Relaxed structures from a DFT study of gaseous InH(NMe2)2; name: bis(dimethylamido)hydridoindium

They can include metastable forms and fragments. An ion may have rearranged or come apart. Learned potentials proposed many of the starting structures.

The neutral form of InH(NMe2)2 (4 C, 13 H, 1 In and 2 N atoms, singlet), relaxed in ωB97X-D3(BJ):
20
pbc="F F F"
In -1.133 0.328 -0.136
H -2.764 0.794 -0.336
C 0.675 -1.551 1.528
N -0.613 -0.919 1.352
C -1.54 -1.233 2.418
H 0.572 -2.65 1.643
H 1.326 -1.378 0.659
H 1.208 -1.182 2.429
H -2.521 -0.765 2.24
H -1.177 -0.879 3.406
H -1.705 -2.327 2.509
C 1.706 0.868 -1.238
N 0.277 1.018 -1.392
C -0.084 1.698 -2.617
H 1.959 0.437 -0.258
H 2.223 1.848 -1.305
H 2.15 0.216 -2.019
H -1.177 1.825 -2.691
H 0.372 2.708 -2.675
H 0.247 1.142 -3.518

The cation of InH(NMe2)2 (4 C, 13 H, 1 In and 2 N atoms, charge +1, doublet), relaxed in ωB97X-D3(BJ):
20
pbc="F F F"
In -0.706 1.304 0.375
H -1.702 2.247 1.325
C 0.458 -1.447 1.636
N -0.744 -0.748 1.261
C -1.979 -1.416 1.578
H 0.425 -2.492 1.281
H 1.349 -0.943 1.239
H 0.523 -1.484 2.74
H -2.839 -0.743 1.459
H -1.956 -1.819 2.606
H -2.103 -2.279 0.895
C 0.993 2.31 -1.862
N 0.535 1.137 -1.122
C 1.001 -0.12 -1.686
H 0.615 3.24 -1.41
H 0.65 2.277 -2.912
H 2.096 2.363 -1.865
H 0.59 -0.982 -1.141
H 0.689 -0.219 -2.741
H 2.104 -0.185 -1.655

The anion of InH(NMe2)2 (4 C, 13 H, 1 In and 2 N atoms, charge -1, doublet), relaxed in ωB97X-D3(BJ):
20
pbc="F F F"
In -1.031 -0.31 0.98
H -0.506 -0.251 2.703
C 0.768 1.907 -0.034
N -0.62 1.52 -0.049
C -1.471 2.646 0.215
H 1.098 2.366 0.933
H 0.997 2.66 -0.826
H 1.412 1.03 -0.212
H -2.533 2.341 0.212
H -1.278 3.144 1.201
H -1.357 3.446 -0.555
C 0.335 -1.581 -1.461
N 0.36 -1.566 -0.023
C 0.64 -2.867 0.516
H 0.088 -0.579 -1.848
H -0.411 -2.297 -1.891
H 1.323 -1.875 -1.889
H -0.094 -3.654 0.209
H 1.642 -3.243 0.199
H 0.639 -2.836 1.62
